Relaxed surfaces of Mg3Ir5B2 (Pbam)

Miller indices refer to the conventional cell with roughly a = 9.8 Å, b = 9.2 Å, c = 2.9 Å. A slab's termination, or an adsorbate's site, needn't be the most stable one. Unless it was free, the lattice is the bulk crystal's, which may come from another functional.

A (110) slab (8 B, 20 Ir and 12 Mg atoms), relaxed in r2SCAN with the first 14 atoms held:
40
Lattice="2.9328 0 0 0 13.4616 0 0 0 27.7743" pbc="T T F"
Ir 1.466 5.728 11.808
Ir 1.466 1.012 12.048
B 0 9.89 12.205
Ir 1.466 8.387 12.714
Mg 0 3.437 12.917
Ir 1.466 11.187 13.039
Mg 0 6.509 13.887
Mg 0 13.24 13.887
Ir 1.466 1.83 14.736
Mg 0 9.58 14.858
Ir 1.466 4.63 15.06
B 0 3.128 15.57
Ir 1.466 12.005 15.726
Ir 1.466 7.289 15.966
Mg 0 13.306 7.203
Mg 0 3.281 8.345
Ir 1.466 8.386 8.337
Ir 1.466 11.367 8.336
B 0 9.857 8.403
Ir 1.466 5.778 9.01
Ir 1.466 0.839 9.17
B 0 4.997 10.374
Ir 1.466 3.296 10.549
Mg 0 7.636 10.5
B 0 1.57 10.555
Ir 1.466 9.976 10.579
Mg 0 12.356 10.724
Mg 0 0.659 16.895
Ir 1.466 3.003 17.183
Ir 1.466 9.77 17.215
B 0 8.103 17.316
B 0 11.527 17.274
Mg 0 5.39 17.426
Ir 1.466 12.319 18.57
Ir 1.466 7.452 18.787
Ir 1.466 1.39 19.265
Mg 0 9.842 19.435
B 0 2.815 19.53
Ir 1.466 4.291 19.593
Mg 0 6.298 20.639

A (131) slab (20 B, 50 Ir and 30 Mg atoms), relaxed in r2SCAN:
100
Lattice="10.1094 0 0 -2.5524 12.5902 0 0 0 24.4385" pbc="T T F"
B 8.712 2.434 7.591
Mg 7.641 6.117 7.645
Ir 9.588 0.611 7.708
Mg 4.466 4.613 7.695
Ir 0.822 10.455 7.685
Mg -1.818 10.658 7.702
Mg 2.409 7.93 7.938
Ir 6.887 3.314 8.023
Ir 5.122 7.288 8.035
Mg 6.979 0.591 8.102
Ir -0.523 4.336 8.133
B 4.986 9.296 8.083
B 1.861 12.426 8.053
Ir 3.29 10.736 8.169
Ir 4.593 1.881 8.317
Mg 1.55 2.322 8.446
Ir 1.885 5.199 8.493
B 0.233 6.443 8.498
Ir -0.32 8.43 8.545
Ir 5.914 10.993 8.832
Ir 0.031 12.474 9.144
B 8.018 4.242 9.597
Mg 7.028 8.386 9.556
Ir 8.889 2.293 9.748
Ir 6.217 5.437 9.885
Mg 0.069 0.002 10.117
B 3.461 1.578 10.104
Mg 3.771 6.346 10.083
Ir 8.773 6.327 10.134
Ir 4.282 8.984 10.07
Mg 1.556 9.905 10.145
B 4.105 11.073 10.131
Ir 5.07 0.03 10.232
Ir 3.392 3.728 10.186
Ir 1.238 7.111 10.44
Mg 6.222 2.523 10.477
Ir -1.311 10.297 10.588
Mg 0.555 4.254 10.68
B -0.521 8.309 10.651
Ir 7.635 0.126 11.093
Ir 1.643 1.778 11.221
Ir 8.008 4.197 11.746
B 7.191 6.14 11.699
Mg 6.128 10.194 11.692
Ir 5.423 7.301 11.983
Mg 0.566 11.881 12.03
Ir 3.331 10.788 12.115
Ir 4.204 1.877 12.219
Mg 9.259 1.877 12.219
B 2.601 3.444 12.159
Mg 2.928 8.172 12.219
Ir 7.982 8.172 12.219
B 5.807 0.31 12.28
Ir 2.525 5.556 12.323
Mg 5.289 4.463 12.409
Ir 0.433 9.043 12.456
Mg -0.272 6.15 12.747
B -1.336 10.204 12.739
Ir -2.153 12.147 12.693
Ir 6.765 1.976 13.217
Ir 0.772 3.628 13.345
B 6.377 8.035 13.788
Mg 5.3 12.09 13.758
Ir 7.166 6.047 13.851
Mg 2.186 1.231 13.961
Ir 4.617 9.233 13.998
Ir 3.338 3.724 14.207
Ir 5.016 0.026 14.253
B 4.947 2.176 14.335
Mg 8.339 3.752 14.322
B 1.751 5.271 14.308
Mg 4.3 6.439 14.294
Ir 7.192 10.017 14.305
Ir 1.574 7.36 14.368
Mg 2.084 9.998 14.356
Ir -0.362 10.907 14.554
Ir 9.628 1.461 14.691
B -2.162 12.102 14.841
Mg -1.172 7.959 14.883
Ir 5.824 3.87 15.294
Ir -0.059 5.351 15.606
Ir 6.176 7.915 15.894
B 5.622 9.901 15.94
Ir 3.97 11.145 15.945
Mg 6.858 1.432 15.993
Ir 3.814 1.873 16.122
Mg 1.429 3.163 16.337
Ir 2.565 5.608 16.269
Ir 6.378 12.008 16.306
Ir 1.52 0.44 16.416
B 3.994 3.918 16.386
B 0.87 7.048 16.355
Ir 0.733 9.056 16.404
Mg 3.446 8.414 16.5
Ir 8.929 3.143 16.73
Mg 7.673 5.686 16.737
Mg 1.389 11.731 16.744
B 9.805 1.32 16.847
Ir 5.034 5.89 16.754
Mg -1.785 10.227 16.794

A (311) slab (20 B, 50 Ir and 30 Mg atoms), relaxed in r2SCAN:
100
Lattice="9.8091 0 0 2.6305 12.8097 0 0 0 24.6482" pbc="T T F"
Ir 6.528 12.196 7.552
B 6.106 5.609 7.71
Mg 4.453 2.14 7.796
Mg 1.734 3.663 7.79
Ir 7.165 7.326 7.764
Mg 8.094 10.019 7.767
Mg 11.72 12.605 7.791
Ir 1.758 0.942 7.904
B 4.476 11.713 8.144
Ir 4.137 4.988 8.168
B 11.374 8.409 8.164
Ir 9.11 2.455 8.265
Ir 6.705 3.636 8.275
Ir 2.949 9.946 8.272
Mg 8.925 5.338 8.355
Ir 1.932 6.32 8.418
B 7.289 1.532 8.489
Mg 4.546 7.738 8.516
Ir 8.753 12.631 8.559
Ir 9.496 7.956 8.888
Ir 5.594 10.268 9.218
B 5.135 3.934 9.729
Ir 6.17 5.785 9.85
Mg 10.635 10.695 9.753
Mg 3.518 0.236 9.966
Ir 3.538 12 10.032
Mg 0.88 1.832 10.199
Ir 3.242 3.05 10.19
B 10.512 6.582 10.179
Mg 7.104 8.267 10.152
B 3.734 9.872 10.213
Ir 8.265 0.674 10.282
Ir 5.767 1.85 10.295
Ir 2.126 8.231 10.29
Ir 10.658 4.471 10.424
Mg 7.952 3.621 10.648
Ir 8.003 10.691 10.637
Mg 3.523 5.84 10.713
B 9.037 12.584 10.693
Ir 8.625 6.29 11.177
Ir 4.702 8.347 11.325
B 4.252 2.096 11.851
Ir 5.264 3.979 11.908
Mg 9.811 8.847 11.856
Mg 5.388 11.021 11.92
Ir 2.689 10.163 12.096
Mg 0 0 12.324
Ir 4.905 0 12.324
Ir 2.385 1.183 12.319
B 9.602 4.77 12.278
Ir 1.315 6.405 12.324
Mg 6.22 6.405 12.324
Ir 10.055 11.627 12.329
B 2.837 8.04 12.37
Ir 9.751 2.646 12.552
Mg 7.052 1.789 12.728
Ir 7.176 8.83 12.74
Mg 2.629 3.963 12.792
B 8.188 10.714 12.797
Ir 7.737 4.463 13.323
Ir 3.815 6.519 13.471
Mg 8.917 6.97 13.935
B 3.403 0.225 13.955
Ir 4.436 2.119 14.011
Mg 4.487 9.189 14
Ir 1.782 8.339 14.224
B 8.705 2.937 14.435
Ir 10.313 4.578 14.359
Ir 6.673 10.96 14.353
Mg 11.56 10.978 14.449
Ir 4.175 12.136 14.366
Mg 5.336 4.542 14.496
B 1.928 6.228 14.469
Ir 9.197 9.759 14.458
Ir 8.902 0.81 14.616
Mg 8.921 12.574 14.682
Ir 6.269 7.024 14.798
Mg 1.804 2.114 14.895
B 7.305 8.876 14.919
Ir 6.845 2.542 15.43
Ir 2.944 4.854 15.76
Ir 3.686 0.178 16.089
Mg 7.894 5.072 16.132
Ir 10.508 6.49 16.23
B 5.151 11.278 16.159
Mg 3.515 7.472 16.294
Ir 9.491 2.863 16.376
Ir 5.735 9.174 16.373
Ir 3.33 10.355 16.383
B 7.963 1.097 16.504
B 1.066 4.4 16.484
Ir 8.303 7.821 16.48
Ir 10.681 11.867 16.744
Mg 0.719 0.205 16.857
Mg 4.346 2.791 16.881
Ir 5.275 5.483 16.884
B 6.334 7.201 16.938
Mg 10.706 9.147 16.858
Mg 7.987 10.669 16.852
Ir 5.912 0.613 17.097

A (110) slab (8 B, 20 Ir and 12 Mg atoms), relaxed in r2SCAN with the first 14 atoms held:
40
Lattice="2.9328 0 0 0 13.4616 0 0 0 26.9259" pbc="T T F"
Ir 1.466 12.681 11.808
Ir 1.466 7.965 12.048
B 0 3.381 12.205
Ir 1.466 1.879 12.714
Mg 0 10.39 12.917
Ir 1.466 4.679 13.039
Mg 0 0 13.887
Mg 0 6.731 13.887
Ir 1.466 8.783 14.736
Mg 0 3.072 14.858
Ir 1.466 11.583 15.06
B 0 10.081 15.57
Ir 1.466 5.496 15.726
Ir 1.466 0.78 15.966
Mg 0 0.147 7.065
Mg 0 6.876 7.131
Ir 1.466 2.074 8.224
Mg 0 10.179 8.329
Ir 1.466 5.037 8.401
B 0 3.541 8.597
Ir 1.466 12.538 8.979
Ir 1.466 7.787 9.16
Mg 0 1.093 10.373
B 0 8.501 10.547
B 0 11.886 10.452
Ir 1.466 3.464 10.57
Ir 1.466 10.222 10.563
Mg 0 5.85 10.77
Mg 0 7.617 16.908
Ir 1.466 9.968 17.184
Ir 1.466 3.239 17.256
B 0 5 17.287
Mg 0 12.317 17.294
B 0 1.52 17.403
Ir 1.466 5.866 18.55
Ir 1.466 0.702 18.753
Ir 1.466 8.46 19.275
Mg 0 3.156 19.439
B 0 9.973 19.447
Ir 1.466 11.457 19.446

A (221) slab (20 B, 50 Ir and 30 Mg atoms), relaxed in r2SCAN with the first 34 atoms held:
100
Lattice="11.0464 0 0 3.1146 10.8767 0 0 0 25.3725" pbc="T T F"
Mg 3.122 3.627 10.648
Ir 2.505 0.861 10.737
Ir 2.728 8.27 10.81
Ir 4.576 6.152 11.023
Mg 5.515 8.826 11.113
B 10.079 3.479 11.581
Ir 11.825 4.871 11.581
B 2.525 6.262 11.581
Ir 7.859 10.309 11.581
Mg 7.088 0.915 12.049
Ir 8.028 3.589 12.139
Ir 9.875 1.471 12.352
Ir 10.099 8.88 12.425
Mg 9.481 6.114 12.514
Ir 4.352 1.921 12.583
B 2.998 0.242 12.713
Mg 5.523 4.303 12.686
B 8.048 8.363 12.66
Mg 12.604 9.741 12.686
Ir 6.694 6.685 12.79
Mg 1.565 2.491 12.858
Ir 4.062 10.602 12.947
Ir 12.217 7.134 13.021
Ir 3.019 5.016 13.234
Mg 3.958 7.69 13.324
B 8.522 2.343 13.792
Ir 10.268 3.735 13.792
B 12.014 5.127 13.791
Ir 6.302 9.173 13.792
Ir 6.47 2.453 14.349
Mg 8.646 10.656 14.259
Ir 8.318 0.335 14.562
Ir 8.542 7.745 14.636
Mg 7.924 4.979 14.725
Ir 7.834 1.584 7.431
B 1.755 5.539 7.36
Mg 10.243 3.223 7.64
Mg 8.373 6.558 7.832
Mg 1.567 1.027 7.945
Ir 11.055 6.137 8.027
Ir 1.995 3.705 8.114
Mg 12.818 8.478 8.127
Ir 10.014 0.327 8.153
B 6.094 2.439 8.32
Ir 7.5 3.992 8.267
B 11.123 10.525 8.251
Mg 4.849 4.868 8.443
Ir 10.07 8.714 8.477
Ir 4.034 2.128 8.566
Ir 4.321 9.368 8.684
Mg 7.13 9.985 8.809
Ir 6.083 7.403 8.912
Ir 2.418 6.054 9.319
B 4.037 7.399 9.301
Ir 6.226 0.459 9.355
B 11.597 4.607 9.412
Mg 8.651 2.017 9.914
Ir 9.534 4.704 9.906
Ir 11.389 2.578 10.123
Ir 11.645 10.08 10.309
Ir 5.92 3.002 10.422
Mg 7.053 5.43 10.444
B 9.6 9.439 10.42
B 4.552 1.366 10.485
Mg 11.169 7.314 10.464
Ir 8.19 7.808 10.544
Mg 3.142 10.857 10.471
Ir 2.872 0.786 14.853
Ir 5.109 5.63 14.921
B 6.503 7.24 14.893
Mg 11.017 8.624 14.916
Mg 10.99 1.316 14.96
Mg 3.992 3.186 14.978
Ir 13.575 9.381 15.039
B 4.563 10.046 14.954
Ir 10.703 6.014 15.273
Ir 1.488 3.872 15.456
Mg 2.41 6.568 15.514
Ir 8.752 2.634 15.866
B 7.021 1.232 16.017
B 10.477 3.984 15.997
Ir 4.712 8.071 16.117
Ir 5.001 1.177 16.501
Mg 7.015 9.477 16.561
Ir 7.014 6.479 16.797
Ir 9.94 10.113 16.811
Ir 4.154 10.73 16.905
Mg 6.166 3.799 16.993
B 4.975 6.111 16.993
Ir 3.543 4.718 17.112
B 3.009 9 17.088
Ir 12.158 8.273 17.178
Mg 9.432 0.108 17.304
Ir 9.012 4.825 17.334
Mg 2.605 2.087 17.444
Mg 9.477 7.53 17.373
Ir 10.926 2.515 17.457
Mg 11.801 5.288 17.712
Ir 7.404 1.634 17.991
B 8.998 2.878 18.11

A (130) slab (16 B, 40 Ir and 24 Mg atoms), relaxed in r2SCAN with the first 32 atoms held:
80
Lattice="2.9328 0 0 0 30.496 0 0 0 26.9049" pbc="T T F"
Ir 1.466 23.492 11.39
Mg 0 27.918 11.417
Mg 0 6.04 11.614
B 0 17.512 11.632
Mg 0 21.288 11.614
B 0 25.065 11.596
Mg 0 14.659 11.812
Ir 1.466 19.085 11.838
Mg 0 9.752 12.358
Ir 1.466 12.298 12.374
B 0 30.404 12.392
Ir 1.466 4.121 12.72
Ir 1.466 25.861 12.917
Ir 1.466 1.437 13.099
Ir 1.466 16.685 13.099
Ir 1.466 7.508 13.281
Ir 1.466 29.248 13.478
B 0 2.965 13.806
Ir 1.466 21.071 13.824
Mg 0 23.617 13.84
Ir 1.466 14.284 14.36
Mg 0 18.71 14.387
B 0 8.304 14.602
Mg 0 12.081 14.584
B 0 15.857 14.566
Mg 0 27.329 14.584
Mg 0 5.451 14.781
Ir 1.466 9.877 14.808
Mg 0 0.545 15.327
Ir 1.466 3.09 15.343
B 0 21.196 15.362
Ir 1.466 25.41 15.689
Ir 1.466 4.506 7.28
Ir 1.466 25.83 7.53
Ir 1.466 9.137 7.884
Mg 0 11.624 8.13
Mg 0 30.464 8.35
Mg 0 6.576 8.464
B 0 26.922 8.492
B 0 3.717 8.589
Mg 0 15.265 8.553
Ir 1.466 2.133 8.796
Mg 0 23.786 8.889
Ir 1.466 28.311 9.069
B 0 9.056 9.38
Mg 0 19.023 9.529
Ir 1.466 21.481 9.477
Ir 1.466 13.407 9.753
Ir 1.466 4.65 9.976
Ir 1.466 10.641 10.181
Ir 1.466 25.848 10.163
Ir 1.466 16.648 10.314
Ir 1.466 7.946 10.485
B 0 12.168 10.815
Ir 1.466 30.396 10.802
Mg 0 2.438 11.005
Ir 1.466 16.726 15.879
Ir 1.466 7.485 16.003
Ir 1.466 22.715 15.998
Ir 1.466 19.968 16.429
Ir 1.466 28.486 16.565
Mg 0 14.255 16.709
Ir 1.466 11.883 16.811
B 0 24.254 16.774
Mg 0 9.521 17.067
Ir 1.466 5.146 17.282
B 0 29.694 17.375
Ir 1.466 0.641 17.494
Mg 0 2.898 17.791
Mg 0 18.199 17.845
Mg 0 26.55 17.765
Mg 0 21.7 18.049
B 0 6.348 18.134
Ir 1.466 24.2 18.299
Ir 1.466 15.911 18.414
B 0 11.705 18.475
Ir 1.466 7.71 18.637
Ir 1.466 10.362 19.12
Ir 1.466 13.226 19.206
B 0 14.733 19.166

A (110) slab (16 B, 40 Ir and 24 Mg atoms), relaxed in r2SCAN with the first 28 atoms held:
80
Lattice="5.8655 0 0 0 13.4616 0 0 0 27.7743" pbc="T T F"
Ir 1.466 12.681 11.808
Ir 4.399 12.681 11.808
Ir 1.466 7.965 12.048
Ir 4.399 7.965 12.048
B 0 3.381 12.205
B 2.933 3.381 12.205
Ir 1.466 1.879 12.714
Ir 4.399 1.879 12.714
Mg 0 10.39 12.917
Mg 2.933 10.39 12.917
Ir 1.466 4.679 13.039
Ir 4.399 4.679 13.039
Mg 0 0 13.887
Mg 2.933 0 13.887
Mg 0 6.731 13.887
Mg 2.933 6.731 13.887
Ir 1.466 8.783 14.736
Ir 4.399 8.783 14.736
Mg 0 3.072 14.858
Mg 2.933 3.072 14.858
Ir 1.466 11.583 15.06
Ir 4.399 11.583 15.06
B 0 10.081 15.57
B 2.933 10.081 15.57
Ir 1.466 5.496 15.726
Ir 4.399 5.496 15.726
Ir 1.466 0.78 15.966
Ir 4.399 0.78 15.966
Mg 0 0.17 7.066
Mg 0 6.851 7.172
B 2.933 3.563 8.042
Ir 1.497 2.066 8.278
Ir 4.368 2.066 8.278
Mg 2.933 10.145 8.341
Mg 0 10.284 8.318
Ir 1.506 5.022 8.461
Ir 4.359 5.022 8.461
B 0 3.522 8.568
Ir 1.496 12.666 8.991
Ir 4.37 12.666 8.991
Ir 1.496 7.655 9.198
Ir 4.369 7.655 9.198
Mg 0 1.105 10.433
Mg 2.933 1.127 10.43
B 0 11.942 10.359
B 2.933 11.888 10.43
B 0 8.455 10.47
B 2.933 8.511 10.539
Ir 1.455 10.223 10.533
Ir 4.41 10.223 10.533
Ir 1.441 3.479 10.581
Ir 4.424 3.479 10.581
Mg 2.933 5.832 10.841
Mg 0 5.857 10.852
Mg 0 7.63 16.933
Mg 2.933 7.605 16.923
Ir 1.478 3.239 17.242
Ir 4.388 3.239 17.242
B 0 4.951 17.236
Ir 1.491 9.983 17.193
Ir 4.374 9.983 17.193
B 0 1.574 17.344
B 2.933 5.006 17.304
Mg 0 12.334 17.344
Mg 2.933 12.357 17.341
B 2.933 1.52 17.415
Ir 1.436 5.806 18.576
Ir 4.429 5.806 18.576
Ir 1.437 0.796 18.783
Ir 4.428 0.796 18.783
B 2.933 9.94 19.206
Ir 1.427 8.44 19.314
Ir 4.439 8.44 19.314
Mg 0 3.316 19.434
Mg 2.933 3.178 19.456
Ir 1.435 11.396 19.497
Ir 4.43 11.396 19.497
B 0 9.898 19.732
Mg 2.933 6.61 20.602
Mg 2.933 13.292 20.708

A (100) slab (8 B, 20 Ir and 12 Mg atoms), relaxed in r2SCAN with the first 20 atoms held:
40
Lattice="2.9328 0 0 0 9.3604 0 0 0 32.7843" pbc="T T F"
Mg 0 0 11.997
Ir 1.466 4.68 11.997
Ir 1.466 2.037 12.882
B 0 3.538 13.235
Mg 0 6.527 13.53
Ir 1.466 8.897 14.163
Ir 1.466 4.217 14.669
Mg 0 1.847 15.302
B 0 8.219 15.597
Ir 1.466 6.717 15.95
Ir 1.466 0 16.835
Mg 0 4.68 16.835
Ir 1.466 2.643 17.72
B 0 1.142 18.072
Mg 0 7.513 18.367
Ir 1.466 5.143 19
Ir 1.466 0.463 19.506
Mg 0 2.833 20.139
B 0 5.822 20.434
Ir 1.466 7.324 20.787
Mg 0 4.681 7.108
Ir 1.466 0.032 7.266
Ir 1.466 2.724 8.18
B 0 1.161 8.343
Mg 0 7.627 8.804
Ir 1.466 5.144 9.308
Ir 1.466 0.52 9.879
Mg 0 2.816 10.533
B 0 5.823 10.747
Ir 1.466 7.314 11.134
Ir 1.466 4.667 21.643
Mg 0 9.337 21.812
Ir 1.466 2.075 22.562
B 0 3.603 22.934
Mg 0 6.534 23.057
Ir 1.466 9.147 24.17
Ir 1.466 4.301 24.342
Mg 0 1.99 24.879
B 0 8.004 25.066
Ir 1.466 6.611 25.374

A (010) slab (8 B, 20 Ir and 12 Mg atoms), relaxed in r2SCAN with the first 20 atoms held:
40
Lattice="2.9328 0 0 0 9.6746 0 0 0 32.3356" pbc="T T F"
B 0 6.075 11.84
Ir 1.466 7.509 12.519
Mg 0 0 12.982
Ir 1.466 4.837 12.982
Ir 1.466 2.166 13.445
B 0 3.6 14.124
Mg 0 6.37 14.829
Ir 1.466 8.79 15.019
Ir 1.466 3.952 15.625
Mg 0 1.533 15.815
B 0 8.437 16.52
Ir 1.466 7.003 17.199
Ir 1.466 0 17.662
Mg 0 4.837 17.662
Ir 1.466 2.671 18.125
B 0 1.238 18.804
Mg 0 8.142 19.509
Ir 1.466 5.722 19.699
Ir 1.466 0.885 20.306
Mg 0 3.305 20.495
B 0 8.595 7.785
Mg 0 4.95 7.945
Ir 1.466 0.358 8.217
Ir 1.466 7.255 8.18
Ir 1.466 3.006 9.091
B 0 1.512 9.425
Ir 1.466 5.667 10.306
Mg 0 8.292 10.307
Ir 1.466 0.908 10.945
Mg 0 3.312 11.304
B 0 6.034 21.201
Ir 1.466 7.467 21.913
Mg 0 9.63 22.346
Ir 1.466 4.821 22.351
Ir 1.466 2.162 22.686
B 0 3.531 23.497
Mg 0 6.306 24.253
Ir 1.466 8.668 24.302
Mg 0 1.361 24.93
Ir 1.466 3.841 24.952
